Relaxed structures: Rh(001) on ZrSiO4(101) (zircon structure)

The metal film is strained to fit the substrate, and the learned potential PET-MAD placed it. DFT then relaxed the substrate's upper half and the film's two nearest planes, with the rest of the film rigid.

The strained film alone (32 Rh atoms), relaxed in r2SCAN+rVV10:
32
Lattice="5.5476 0 0 2.3219 10.616 0 0 0 26.1188" pbc="T T F"
Rh 0.35 1.342 14.695
Rh 3.11 1.351 14.686
Rh 4.457 3.773 14.939
Rh 6.932 9.516 14.949
Rh 1.685 3.767 14.95
Rh 1.541 6.646 14.988
Rh 4.318 6.638 14.986
Rh 4.149 9.521 14.954
Rh 2.977 5.297 16.733
Rh 5.744 5.303 16.733
Rh 2.874 7.988 16.736
Rh 5.647 7.986 16.734
Rh 0.439 0.016 16.843
Rh 3.216 0.015 16.838
Rh 3.087 2.658 16.844
Rh 5.853 2.661 16.844
Rh 1.762 1.337 18.65
Rh 4.535 1.337 18.65
Rh 1.649 3.991 18.65
Rh 4.423 3.991 18.65
Rh 1.536 6.645 18.65
Rh 4.309 6.645 18.65
Rh 4.197 9.299 18.65
Rh 6.97 9.299 18.65
Rh 0.431 0.01 20.544
Rh 3.205 0.01 20.544
Rh 3.092 2.664 20.544
Rh 5.866 2.664 20.544
Rh 2.979 5.318 20.544
Rh 5.753 5.318 20.544
Rh 2.866 7.972 20.544
Rh 5.64 7.972 20.544

The substrate's slab alone (32 O, 8 Si and 8 Zr atoms), relaxed in r2SCAN+rVV10:
48
Lattice="5.5476 0 0 2.3219 10.616 0 0 0 26.1188" pbc="T T F"
O 4.968 -0.001 5.5
O 1.8 3.21 5.5
O 3.356 5.307 5.5
O 5.735 8.518 5.5
Zr 0.808 1.458 5.588
Zr 4.743 6.766 5.588
O 4.733 2.661 5.89
O 3.12 7.969 5.89
Si 2.102 4.612 6.243
Si 6.037 9.92 6.243
O 2.374 0.297 6.271
O 6.309 5.605 6.271
Si 4.793 2.615 7.475
Si 3.18 7.923 7.475
O 0.576 1.629 7.636
O 4.511 6.937 7.636
O 2.226 4.519 7.909
O 6.161 9.827 7.909
O 3.516 2.037 8.271
O 4.976 4.005 8.271
O 1.903 7.345 8.271
O 3.363 9.313 8.271
Zr 2.096 0.502 8.592
Zr 6.031 5.811 8.592
Zr 3.175 3.815 9.66
Zr 7.11 9.123 9.66
O 0.327 0.288 9.989
O 1.787 2.258 9.989
O 4.261 5.596 9.989
O 5.722 7.566 9.989
O 1.461 5.085 10.377
O 5.396 10.393 10.377
O 4.717 2.672 10.63
O 3.104 7.98 10.63
Si 0.501 1.685 10.777
Si 4.436 6.993 10.777
O 2.923 4.001 12.004
O 6.858 9.309 12.004
Si 1.589 4.991 12.053
Si 5.523 10.299 12.053
O 0.568 1.635 12.363
O 4.503 6.943 12.363
Zr 4.494 2.837 12.671
Zr 2.881 8.145 12.671
O 3.501 1.086 12.787
O 5.88 4.296 12.787
O 1.888 6.394 12.787
O 4.267 9.604 12.787

The strained film alone (32 Rh atoms), relaxed in r2SCAN+rVV10:
32
Lattice="5.5476 0 0 2.3219 10.616 0 0 0 26.1188" pbc="T T F"
Rh 1.781 2.644 15.116
Rh 4.555 2.644 15.116
Rh 1.668 5.298 15.116
Rh 4.442 5.298 15.116
Rh 4.329 7.952 15.116
Rh 7.103 7.952 15.116
Rh 4.216 10.606 15.116
Rh 6.99 10.606 15.116
Rh 0.446 1.319 16.915
Rh 3.22 1.319 16.915
Rh 3.107 3.973 16.915
Rh 5.881 3.973 16.915
Rh 2.994 6.627 16.915
Rh 5.768 6.627 16.915
Rh 2.881 9.281 16.915
Rh 5.655 9.281 16.915
Rh 1.776 2.646 18.786
Rh 4.55 2.646 18.786
Rh 1.663 5.3 18.786
Rh 4.437 5.3 18.786
Rh 4.324 7.954 18.786
Rh 7.098 7.954 18.786
Rh 4.211 10.608 18.786
Rh 6.985 10.608 18.786
Rh 0.446 1.319 20.68
Rh 3.219 1.319 20.68
Rh 3.107 3.973 20.68
Rh 5.88 3.973 20.68
Rh 2.994 6.627 20.68
Rh 5.767 6.627 20.68
Rh 2.881 9.281 20.68
Rh 5.654 9.281 20.68
